Relaxed point defects in Cu3VSe4 (Pmn21)

Each is one defect in a periodic cell, named by the atoms that it adds and removes. Nearby atoms may have rearranged, and its site needn't be the most stable one. Unless it was free, the lattice is the bulk crystal's, which may come from another functional.

One Cu vacancy (Cu23Se32V8), relaxed in r2SCAN:
63
Lattice="7.7402 6.6751 -6.5295 7.7402 -6.6751 -6.5295 -7.7402 -6.6751 -6.5295" pbc="T T T"
Cu 5.812 -4.469 -16.382
Cu 9.668 -4.469 -16.382
Se 3.863 -5.539 -15.564
Se 7.74 -5.582 -15.439
Cu 1.954 -8.929 -13.079
Cu 0 -5.607 -13.055
Cu 7.74 -5.575 -13.084
Cu 1.891 -2.171 -13.067
Cu 5.785 -2.214 -13.099
Cu 9.696 -2.214 -13.099
Se 0 -0.96 -12.388
Se 0 -7.842 -12.298
Se 7.74 -1.146 -12.309
Se 2.026 -11.172 -12.199
Se 3.866 -7.751 -12.163
Se 5.773 -4.46 -12.191
Se 9.708 -4.46 -12.191
Se 1.952 -4.441 -12.191
Se 3.863 -1.097 -12.16
Se 11.617 -1.097 -12.16
V 3.857 -5.546 -11.419
V 3.892 1.126 -11.412
V 11.589 1.126 -11.412
Cu 3.878 -7.76 -9.806
Cu -1.916 -4.454 -9.832
Cu 1.916 -4.454 -9.832
Cu 5.843 -4.496 -9.828
Cu 9.637 -4.496 -9.828
Cu 3.883 -1.09 -9.806
Cu 11.597 -1.09 -9.806
Cu 5.829 2.22 -9.815
Cu 9.652 2.22 -9.815
Se -3.865 -5.533 -9.046
Se 3.865 -5.533 -9.046
Se 3.878 1.136 -9.035
Se -1.903 -8.895 -8.932
Se 1.903 -8.895 -8.932
Se 0 -5.595 -8.897
Se 7.74 -5.609 -8.9
Se -1.907 -2.206 -8.927
Se 1.907 -2.206 -8.927
Se 5.833 -2.236 -8.916
Se 9.648 -2.236 -8.916
Se 7.74 1.06 -8.886
V 0 -7.802 -8.153
V 0 -1.11 -8.156
V 7.74 -1.143 -8.142
Cu -1.946 -2.202 -6.566
Cu 1.946 -2.202 -6.566
Cu 0 -5.593 -6.541
Cu 5.786 -2.254 -6.55
Cu 5.849 4.504 -6.538
Se 0 -1.121 -5.782
Se 5.714 -4.497 -5.67
Se 5.788 2.234 -5.662
Se -1.943 -4.442 -5.649
Se 1.943 -4.442 -5.649
Se 3.875 -1.076 -5.634
V 3.883 1.129 -4.89
Cu 3.862 -1.085 -3.277
Se -1.921 -2.218 -2.377
Se 1.921 -2.218 -2.377
V 0 -1.082 -1.648
